Relaxed surfaces of KSbF6 (Fm-3m)

Miller indices refer to the conventional cell with roughly a = 9.1 Å. A slab's termination, or an adsorbate's site, needn't be the most stable one. Unless it was free, the lattice is the bulk crystal's, which may come from another functional.

A (100) slab (18 F, 3 K and 3 Sb atoms), relaxed in r2SCAN:
24
Lattice="6.4006 0 0 0 6.4006 0 0 0 28.3984" pbc="T T F"
F 0 0 7.786
Sb 0 0 9.658
F 1.343 1.343 9.683
F 5.057 1.343 9.683
K 3.2 3.2 9.714
F 1.343 5.057 9.683
F 5.057 5.057 9.683
F 0 0 11.554
F 3.2 3.2 12.306
K 0 0 14.199
F 1.862 1.862 14.199
F 4.538 1.862 14.199
Sb 3.2 3.2 14.199
F 1.862 4.538 14.199
F 4.538 4.538 14.199
F 3.2 3.2 16.093
F 0 0 16.844
Sb 0 0 18.74
F 1.343 1.343 18.715
F 5.057 1.343 18.715
K 3.2 3.2 18.684
F 1.343 5.057 18.715
F 5.057 5.057 18.715
F 0 0 20.612

A (210) slab (36 F, 6 K and 6 Sb atoms), relaxed in r2SCAN:
48
Lattice="9.0518 0 0 -4.5259 10.1203 0 0 0 29.0671" pbc="T T F"
F 0 3.16 7.776
F 0 0.579 8.582
Sb 0 2.254 9.416
F 1.911 2.274 9.455
F 7.14 2.274 9.455
K 4.526 2.419 9.542
F 0 3.93 10.324
F 4.526 7.454 10.421
F 4.526 4.771 10.539
F 0 1.419 11.125
F 4.526 1.158 11.791
K 0 6.06 11.766
F -2.625 6.163 11.817
F 2.625 6.163 11.817
Sb 4.526 6.193 11.805
F 0 8.646 12.239
F 4.526 7.589 13.083
F 4.526 4.905 13.196
F 2.636 0.066 13.338
Sb 4.526 0.067 13.342
F 6.416 0.066 13.338
K 0 0.087 13.384
F 0 5.094 14.191
F 4.526 1.605 14.442
F 0 2.443 14.626
F 0 9.075 14.876
Sb 0 3.981 15.726
F 1.89 3.982 15.729
K 4.526 3.962 15.684
F 7.162 3.982 15.729
F 4.526 9.263 15.871
F 4.526 6.579 15.984
F 0 5.523 16.828
F -2.625 8.006 17.25
F 2.625 8.006 17.25
F 0 2.89 17.276
Sb 4.526 7.976 17.263
K 0 8.109 17.301
F 4.526 2.629 17.942
F 4.526 9.397 18.528
F 4.526 6.714 18.646
F 4.526 0.118 18.743
K 0 1.629 19.525
F 2.615 1.774 19.612
F 6.437 1.774 19.612
Sb 4.526 1.794 19.651
F 4.526 3.469 20.485
F 4.526 0.888 21.291

A (110) slab (24 F, 4 K and 4 Sb atoms), relaxed in r2SCAN:
32
Lattice="6.4006 0 0 0 9.0518 0 0 0 27.8384" pbc="T T F"
F 1.85 0 7.749
F 4.551 0 7.749
Sb 3.2 0 9.044
F 3.2 1.915 9.09
F 3.2 7.137 9.09
K 3.2 4.526 9.292
F 1.884 0 10.418
F 4.517 0 10.418
F 1.329 4.526 11.055
F 5.072 4.526 11.055
K 0 0 12.197
F 0 2.636 12.398
Sb 0 4.526 12.413
F 0 6.416 12.398
F 1.347 4.526 13.737
F 5.053 4.526 13.737
F 1.853 0 14.102
F 4.548 0 14.102
Sb 3.2 0 15.425
F 3.2 1.89 15.441
F 3.2 7.162 15.441
K 3.2 4.526 15.641
F 1.871 0 16.783
F 4.529 0 16.783
F 1.316 4.526 17.421
F 5.084 4.526 17.421
K 0 0 18.547
F 0 2.611 18.749
F 0 6.441 18.749
Sb 0 4.526 18.794
F 1.351 4.526 20.09
F 5.05 4.526 20.09
